Relaxed structures from a DFT study of Ti(OMe)4 adsorbed on bare Cu(111)

They can include metastable forms and reference structures, such as a clean host or a free molecule. Learned potentials proposed many of the starting structures, and made any amorphous part.

A slab (C4Cu64H12O4Ti), relaxed in r2SCAN+rVV10 with the first 32 atoms held:
85
Lattice="10.07 0 0 -5.035 8.7209 0 0 0 30" pbc="T T F"
Cu 0 1.454 5
Cu 2.518 1.454 5
Cu 5.035 1.454 5
Cu 7.553 1.454 5
Cu -1.259 3.634 5
Cu 1.259 3.634 5
Cu 3.776 3.634 5
Cu 6.294 3.634 5
Cu -2.518 5.814 5
Cu 0 5.814 5
Cu 2.518 5.814 5
Cu 5.035 5.814 5
Cu -3.776 7.994 5
Cu -1.259 7.994 5
Cu 1.259 7.994 5
Cu 3.776 7.994 5
Cu 1.259 0.727 7.056
Cu 3.776 0.727 7.056
Cu 6.294 0.727 7.056
Cu 8.811 0.727 7.056
Cu 0 2.907 7.056
Cu 2.518 2.907 7.056
Cu 5.035 2.907 7.056
Cu 7.553 2.907 7.056
Cu -1.259 5.087 7.056
Cu 1.259 5.087 7.056
Cu 3.776 5.087 7.056
Cu 6.294 5.087 7.056
Cu -2.518 7.267 7.056
Cu 0 7.267 7.056
Cu 2.518 7.267 7.056
Cu 5.035 7.267 7.056
Cu 2.494 0.008 9.112
Cu 4.982 0.015 9.122
Cu 7.51 0.019 9.091
Cu 10.03 0.02 9.079
Cu 1.216 2.198 9.068
Cu 3.743 2.203 9.087
Cu 6.259 2.202 9.089
Cu 8.772 2.199 9.08
Cu -0.042 4.4 9.112
Cu 2.483 4.384 9.086
Cu 5.001 4.384 9.096
Cu 7.515 4.384 9.089
Cu 1.208 6.553 9.12
Cu 3.741 6.563 9.087
Cu 6.259 6.56 9.088
Cu -1.281 6.572 9.169
Cu -0.055 1.477 11.102
Cu 2.458 1.508 11.078
Cu 4.999 1.507 11.11
Cu 7.503 1.482 11.118
Cu -1.325 3.639 11.096
Cu 1.226 3.637 11.079
Cu 3.735 3.665 11.126
Cu 6.244 3.66 11.139
Cu -2.598 5.824 11.113
Cu 2.498 5.84 11.109
Cu 4.984 5.84 11.136
Cu -3.855 8.015 11.096
Cu 1.218 8.025 11.124
Cu 3.727 8.02 11.116
Cu -0.029 5.813 11.258
Cu -1.323 8.051 11.26
O 0.04 5.546 13.351
O -1.523 8.248 13.351
H 3.008 1.501 13.707
H 1.488 4.104 13.67
H 1.666 0.334 13.772
H -0.199 3.557 13.825
H 7.663 1.131 13.881
Ti -0.027 7.31 13.947
H 3.507 8.308 13.876
C 2.719 0.492 14.026
C 0.49 4.383 14.03
O 1.491 8.181 14.223
C 7.733 0.147 14.36
H 2.861 0.398 15.107
H 0.534 4.574 15.107
H -2.64 6.567 15.228
H 7.963 0.274 15.423
O -0.636 6.971 15.621
H -1.701 5.22 15.895
C -1.842 6.305 15.932
H -2.155 6.583 16.942

A slab (C4Cu64H12O4Ti), relaxed in r2SCAN+rVV10 with the first 32 atoms held:
85
Lattice="10.07 0 0 -5.035 8.7209 0 0 0 30" pbc="T T F"
Cu 0 1.454 5
Cu 2.518 1.454 5
Cu 5.035 1.454 5
Cu 7.553 1.454 5
Cu -1.259 3.634 5
Cu 1.259 3.634 5
Cu 3.776 3.634 5
Cu 6.294 3.634 5
Cu -2.518 5.814 5
Cu 0 5.814 5
Cu 2.518 5.814 5
Cu 5.035 5.814 5
Cu -3.776 7.994 5
Cu -1.259 7.994 5
Cu 1.259 7.994 5
Cu 3.776 7.994 5
Cu 1.259 0.727 7.056
Cu 3.776 0.727 7.056
Cu 6.294 0.727 7.056
Cu 8.811 0.727 7.056
Cu 0 2.907 7.056
Cu 2.518 2.907 7.056
Cu 5.035 2.907 7.056
Cu 7.553 2.907 7.056
Cu -1.259 5.087 7.056
Cu 1.259 5.087 7.056
Cu 3.776 5.087 7.056
Cu 6.294 5.087 7.056
Cu -2.518 7.267 7.056
Cu 0 7.267 7.056
Cu 2.518 7.267 7.056
Cu 5.035 7.267 7.056
Cu 2.483 0.022 9.084
Cu 4.997 0.022 9.086
Cu 7.518 0.02 9.071
Cu 10.031 0.02 9.068
Cu 1.224 2.203 9.083
Cu 3.74 2.202 9.095
Cu 6.256 2.204 9.087
Cu 8.773 2.218 9.107
Cu -0.05 4.389 9.15
Cu 2.481 4.38 9.083
Cu 4.999 4.38 9.085
Cu 1.207 6.555 9.107
Cu 3.74 6.564 9.07
Cu 6.272 6.553 9.106
Cu 7.526 4.39 9.153
Cu -1.297 6.549 9.152
Cu -0.032 1.462 11.086
Cu 2.473 1.484 11.133
Cu 4.984 1.484 11.138
Cu 7.489 1.462 11.09
Cu 1.244 3.643 11.107
Cu 6.21 3.644 11.109
Cu 3.728 3.659 11.134
Cu 2.495 5.838 11.089
Cu 4.962 5.838 11.089
Cu -3.833 8.048 11.085
Cu 1.22 8.045 11.09
Cu 3.729 8.022 11.097
Cu -1.308 8.062 11.107
Cu -1.305 3.63 11.234
Cu -2.595 5.86 11.239
Cu -0.019 5.857 11.233
O -1.322 3.33 13.417
O -2.855 5.996 13.416
O 0.233 6.01 13.426
H 8.069 1.437 13.832
H -0.233 1.623 13.789
H 2.253 6.044 13.816
H 5.25 6.425 13.83
H 1.439 7.626 13.823
H -3.725 7.826 13.789
Ti -1.307 5.113 13.856
C -1.171 2.1 14.096
C 1.337 6.572 14.105
C -3.818 6.777 14.095
H -1.162 2.269 15.178
H 1.188 6.491 15.188
H -3.669 6.694 15.177
O -1.298 5.114 15.632
C -1.34 5.083 17.026
H -0.553 4.43 17.413
H -2.308 4.705 17.366
H -1.192 6.088 17.43

A slab (C4Cu64H12O4Ti), relaxed in r2SCAN+rVV10 with the first 32 atoms held:
85
Lattice="10.07 0 0 -5.035 8.7209 0 0 0 30" pbc="T T F"
Cu 0 1.454 5
Cu 2.518 1.454 5
Cu 5.035 1.454 5
Cu 7.553 1.454 5
Cu -1.259 3.634 5
Cu 1.259 3.634 5
Cu 3.776 3.634 5
Cu 6.294 3.634 5
Cu -2.518 5.814 5
Cu 0 5.814 5
Cu 2.518 5.814 5
Cu 5.035 5.814 5
Cu -3.776 7.994 5
Cu -1.259 7.994 5
Cu 1.259 7.994 5
Cu 3.776 7.994 5
Cu 1.259 0.727 7.056
Cu 3.776 0.727 7.056
Cu 6.294 0.727 7.056
Cu 8.811 0.727 7.056
Cu 0 2.907 7.056
Cu 2.518 2.907 7.056
Cu 5.035 2.907 7.056
Cu 7.553 2.907 7.056
Cu -1.259 5.087 7.056
Cu 1.259 5.087 7.056
Cu 3.776 5.087 7.056
Cu 6.294 5.087 7.056
Cu -2.518 7.267 7.056
Cu 0 7.267 7.056
Cu 2.518 7.267 7.056
Cu 5.035 7.267 7.056
Cu 2.484 0.023 9.089
Cu 4.998 0.023 9.089
Cu 7.514 0.02 9.079
Cu 10.03 0.019 9.069
Cu 1.225 2.204 9.088
Cu 3.741 2.204 9.097
Cu 6.256 2.205 9.088
Cu 8.772 2.221 9.114
Cu -0.049 4.373 9.12
Cu 2.482 4.382 9.087
Cu 5.001 4.38 9.087
Cu -1.312 6.557 9.122
Cu 1.218 6.56 9.087
Cu 3.738 6.562 9.078
Cu 6.271 6.551 9.114
Cu 7.531 4.392 9.168
Cu -0.032 1.459 11.086
Cu 2.475 1.484 11.131
Cu 4.985 1.481 11.139
Cu 7.488 1.462 11.094
Cu 6.217 3.646 11.115
Cu 1.239 3.659 11.114
Cu 3.727 3.661 11.136
Cu -0.038 5.847 11.117
Cu 2.471 5.84 11.11
Cu 4.959 5.836 11.094
Cu -3.834 8.049 11.086
Cu -1.297 8.047 11.115
Cu 1.211 8.025 11.111
Cu 3.724 8.02 11.098
Cu -1.285 3.636 11.256
Cu -2.579 5.87 11.258
O -1.182 3.424 13.385
O -2.732 6.055 13.383
H 8.23 1.504 13.723
H 5.331 6.362 13.717
H -0.078 1.733 13.806
H 2.272 6.206 13.758
H 1.364 7.735 13.76
H -3.72 7.819 13.794
Ti -1.244 5.16 14.032
C -3.771 6.754 14.049
C -1.046 2.182 14.055
O 0.279 6.056 14.216
C 1.478 6.768 14.266
H -1.12 2.333 15.136
H -3.674 6.622 15.13
H 1.764 6.938 15.309
O -1.706 4.889 15.749
H -0.258 5.752 16.941
C -1.197 5.195 17.02
H -1.016 4.273 17.579
H -1.921 5.799 17.574

A slab (C4Cu64H12O4Ti), relaxed in r2SCAN+rVV10 with the first 32 atoms held:
85
Lattice="10.07 0 0 -5.035 8.7209 0 0 0 30" pbc="T T F"
Cu 0 1.454 5
Cu 2.518 1.454 5
Cu 5.035 1.454 5
Cu 7.553 1.454 5
Cu -1.259 3.634 5
Cu 1.259 3.634 5
Cu 3.776 3.634 5
Cu 6.294 3.634 5
Cu -2.518 5.814 5
Cu 0 5.814 5
Cu 2.518 5.814 5
Cu 5.035 5.814 5
Cu -3.776 7.994 5
Cu -1.259 7.994 5
Cu 1.259 7.994 5
Cu 3.776 7.994 5
Cu 1.259 0.727 7.056
Cu 3.776 0.727 7.056
Cu 6.294 0.727 7.056
Cu 8.811 0.727 7.056
Cu 0 2.907 7.056
Cu 2.518 2.907 7.056
Cu 5.035 2.907 7.056
Cu 7.553 2.907 7.056
Cu -1.259 5.087 7.056
Cu 1.259 5.087 7.056
Cu 3.776 5.087 7.056
Cu 6.294 5.087 7.056
Cu -2.518 7.267 7.056
Cu 0 7.267 7.056
Cu 2.518 7.267 7.056
Cu 5.035 7.267 7.056
Cu 2.466 0.012 9.106
Cu 4.998 0.022 9.07
Cu 7.532 0.011 9.107
Cu 1.219 2.201 9.086
Cu 3.743 2.198 9.07
Cu 6.256 2.198 9.07
Cu 8.776 2.201 9.085
Cu -0.037 4.381 9.095
Cu 2.479 4.382 9.086
Cu 4.998 4.396 9.106
Cu 7.518 4.382 9.084
Cu -1.295 6.559 9.084
Cu 1.223 6.559 9.084
Cu 10.032 0.007 9.152
Cu 3.751 6.567 9.152
Cu 6.245 6.568 9.15
Cu -0.05 1.517 11.108
Cu 2.478 1.503 11.086
Cu 4.989 1.478 11.098
Cu 7.497 1.501 11.093
Cu 3.713 3.641 11.086
Cu 6.263 3.637 11.088
Cu -1.303 3.661 11.134
Cu 1.207 3.662 11.137
Cu -2.53 5.821 11.107
Cu -0.047 5.836 11.133
Cu 2.436 5.821 11.107
Cu -1.282 8.017 11.091
Cu 1.185 8.014 11.087
Cu 4.991 5.806 11.233
Cu -3.796 8.036 11.233
Cu 3.7 8.034 11.24
O 5.017 5.494 13.408
O -3.522 8.167 13.419
O 3.461 8.171 13.433
H 2.303 1.313 13.79
H 5.831 3.648 13.806
H 4.053 3.717 13.795
H 1.445 7.952 13.797
H -1.578 8.681 13.834
H 7.1 0.897 13.85
Ti 5.004 7.274 13.856
C 2.441 0.27 14.098
C 4.962 4.255 14.086
C 2.289 8.578 14.11
H 2.295 0.181 15.18
H 4.962 4.422 15.169
H 2.436 8.488 15.191
O 4.995 7.234 15.633
C 5.002 7.042 17.015
H 4.145 6.433 17.318
H 5.921 6.533 17.321
H 4.946 8.005 17.529

The free adsorbate (C4H12O4Ti), relaxed in r2SCAN+rVV10:
21
C4H12O4Ti
Ti 0 -0.001 -0.006
C 0.943 -2.653 -1.122
O 0.653 -1.283 -1.094
H 1.987 -2.807 -1.41
H 0.781 -3.113 -0.141
H 0.305 -3.157 -1.855
C -1.9 2.062 -1.144
O -1.43 0.799 -0.761
H -1.208 2.854 -0.837
H -2.874 2.253 -0.683
H -2.019 2.104 -2.231
C -1.637 -0.969 2.352
O -0.507 -0.757 1.552
H -1.525 -0.444 3.305
H -1.752 -2.037 2.558
H -2.546 -0.61 1.858
C 2.594 1.56 -0.083
O 1.281 1.236 0.281
H 3.25 1.507 0.791
H 2.63 2.58 -0.479
H 2.974 0.876 -0.849

A slab (C4Cu64H12O4Ti), relaxed in rev-vdW-DF2 with the first 32 atoms held:
85
Lattice="10.204 0 0 -5.102 8.8369 0 0 0 30.399" pbc="T T F"
Cu 0 1.473 5.066
Cu 2.551 1.473 5.066
Cu 5.102 1.473 5.066
Cu 7.653 1.473 5.066
Cu -1.276 3.682 5.066
Cu 1.276 3.682 5.066
Cu 3.826 3.682 5.066
Cu 6.378 3.682 5.066
Cu -2.551 5.891 5.066
Cu 0 5.891 5.066
Cu 2.551 5.891 5.066
Cu 5.102 5.891 5.066
Cu -3.826 8.1 5.066
Cu -1.276 8.1 5.066
Cu 1.276 8.1 5.066
Cu 3.826 8.1 5.066
Cu 1.276 0.737 7.15
Cu 3.826 0.737 7.15
Cu 6.378 0.737 7.15
Cu 8.928 0.737 7.15
Cu 0 2.946 7.15
Cu 2.551 2.946 7.15
Cu 5.102 2.946 7.15
Cu 7.653 2.946 7.15
Cu -1.276 5.155 7.15
Cu 1.276 5.155 7.15
Cu 3.826 5.155 7.15
Cu 6.378 5.155 7.15
Cu -2.551 7.364 7.15
Cu 0 7.364 7.15
Cu 2.552 7.364 7.15
Cu 5.102 7.364 7.15
Cu 2.532 0.005 9.23
Cu 5.053 0.013 9.241
Cu 7.614 0.017 9.209
Cu 10.168 0.019 9.199
Cu 1.235 2.225 9.184
Cu 3.797 2.231 9.203
Cu 6.347 2.231 9.206
Cu 8.893 2.227 9.2
Cu 2.521 4.441 9.203
Cu 5.072 4.441 9.214
Cu 7.619 4.442 9.208
Cu -0.04 4.459 9.23
Cu 1.227 6.639 9.24
Cu 3.795 6.649 9.205
Cu 6.346 6.646 9.208
Cu -1.294 6.658 9.29
Cu 2.497 1.523 11.218
Cu -1.334 3.686 11.244
Cu 1.248 3.685 11.219
Cu -3.896 8.121 11.248
Cu -0.048 1.494 11.255
Cu 5.072 1.524 11.254
Cu 7.61 1.497 11.267
Cu 3.79 3.711 11.273
Cu 6.334 3.707 11.286
Cu -2.622 5.902 11.265
Cu 2.536 5.914 11.256
Cu 5.057 5.916 11.285
Cu 1.241 8.128 11.273
Cu 3.784 8.125 11.264
Cu -0.024 5.89 11.409
Cu -1.331 8.156 11.412
O 0.044 5.639 13.572
O -1.489 8.368 13.576
H 1.861 0.568 13.946
H 3.348 1.569 13.919
H 1.547 4.236 13.894
H -0.133 3.617 13.977
H 3.528 8.293 14.127
C 2.926 0.597 14.23
H 7.82 1.052 14.182
C 0.521 4.467 14.231
Ti -0.03 7.39 14.212
O 1.498 8.258 14.49
C 7.846 0.046 14.636
H 3.023 0.491 15.324
H 0.523 4.624 15.323
H 8.091 0.133 15.708
H -2.731 6.887 15.75
H -1.854 5.34 15.905
O -0.655 7.044 15.888
C -1.866 6.395 16.23
H -1.998 6.429 17.323

A slab (C4Cu64H12O4Ti), relaxed in vdW-DF2 with the first 32 atoms held:
85
Lattice="10.6168 0 0 -5.3084 9.1944 0 0 0 31.629" pbc="T T F"
Cu 0 1.533 5.271
Cu 2.655 1.533 5.271
Cu 5.308 1.533 5.271
Cu 7.963 1.533 5.271
Cu -1.327 3.831 5.271
Cu 1.327 3.831 5.271
Cu 3.981 3.831 5.271
Cu 6.636 3.831 5.271
Cu -2.655 6.13 5.271
Cu 0 6.13 5.271
Cu 2.655 6.13 5.271
Cu 5.308 6.13 5.271
Cu -3.981 8.428 5.271
Cu -1.327 8.428 5.271
Cu 1.327 8.428 5.271
Cu 3.981 8.428 5.271
Cu 1.327 0.766 7.439
Cu 3.981 0.766 7.439
Cu 6.636 0.766 7.439
Cu 9.289 0.766 7.439
Cu 0 3.065 7.439
Cu 2.655 3.065 7.439
Cu 5.308 3.065 7.439
Cu 7.963 3.065 7.439
Cu -1.327 5.363 7.439
Cu 1.327 5.363 7.439
Cu 3.981 5.363 7.439
Cu 6.636 5.363 7.439
Cu -2.655 7.662 7.439
Cu 0 7.662 7.439
Cu 2.655 7.662 7.439
Cu 5.308 7.662 7.439
Cu 2.64 0.005 9.601
Cu 5.274 0.009 9.606
Cu 7.939 0.014 9.58
Cu 10.592 0.015 9.578
Cu 1.3 2.309 9.57
Cu 3.961 2.314 9.579
Cu 6.613 2.313 9.583
Cu 9.265 2.314 9.582
Cu -0.027 4.619 9.592
Cu 2.633 4.611 9.58
Cu 5.287 4.613 9.588
Cu 7.939 4.612 9.587
Cu -1.347 6.918 9.622
Cu 1.299 6.906 9.591
Cu 3.961 6.911 9.581
Cu 6.614 6.907 9.583
Cu -0.027 1.546 11.734
Cu 7.939 1.548 11.734
Cu 2.626 1.563 11.708
Cu 5.289 1.557 11.733
Cu -1.354 3.84 11.739
Cu 1.306 3.833 11.712
Cu 3.961 3.846 11.74
Cu 6.611 3.845 11.749
Cu -2.688 6.137 11.74
Cu 2.645 6.143 11.723
Cu 5.284 6.143 11.749
Cu -4.023 8.439 11.717
Cu 1.315 8.442 11.725
Cu 3.957 8.443 11.742
Cu -0.014 6.135 11.775
Cu -1.351 8.448 11.827
O -1.469 8.524 14.516
H 2.818 1.144 14.604
H 0.983 4.108 14.573
H -3.514 8.883 14.627
H 7.204 1.331 14.798
H 2.217 5.373 14.788
O 0.231 6.029 14.753
H 8.546 0.172 14.926
C 2.729 0.124 14.991
C 1.222 5.039 15.096
C 7.652 0.555 15.427
Ti -0.103 7.698 15.482
O 1.42 8.682 15.639
H 2.718 0.149 16.085
H 1.218 4.856 16.175
H 7.933 0.987 16.391
O -0.76 7.409 17.175
H -1.546 5.472 17.27
C -1.589 6.424 17.809
H -2.626 6.772 17.831
H -1.244 6.273 18.834

The free adsorbate (C4H12O4Ti), relaxed in rev-vdW-DF2:
21
C4H12O4Ti
Ti -0.001 0.006 -0.003
C -0.727 -0.299 2.945
O -0.835 -0.421 1.548
H 0.099 0.376 3.225
H -1.666 0.105 3.359
H -0.546 -1.288 3.398
C 0.179 -2.121 -2.182
O 0.398 -1.489 -0.945
H 1.144 -2.419 -2.626
H -0.339 -1.45 -2.888
H -0.432 -3.028 -2.041
C -2.384 1.63 -0.986
O -1.103 1.051 -0.992
H -2.303 2.728 -0.921
H -2.984 1.268 -0.133
H -2.914 1.377 -1.92
C 2.933 0.788 0.225
O 1.538 0.883 0.379
H 3.295 1.59 -0.439
H 3.222 -0.186 -0.205
H 3.426 0.9 1.205

The free adsorbate (C4H12O4Ti), relaxed in vdW-DF2:
21
C4H12O4Ti
Ti -0.002 0.009 -0.004
C -0.73 -0.297 2.985
O -0.855 -0.423 1.566
H 0.108 0.357 3.245
H -1.652 0.126 3.394
H -0.567 -1.283 3.428
C 0.179 -2.144 -2.217
O 0.409 -1.508 -0.957
H 1.138 -2.414 -2.668
H -0.36 -1.478 -2.897
H -0.408 -3.054 -2.066
C -2.423 1.646 -1.002
O -1.116 1.067 -1.013
H -2.341 2.735 -0.944
H -3.002 1.284 -0.146
H -2.946 1.38 -1.924
C 2.975 0.791 0.235
O 1.558 0.899 0.391
H 3.334 1.592 -0.417
H 3.246 -0.175 -0.201
H 3.456 0.889 1.212
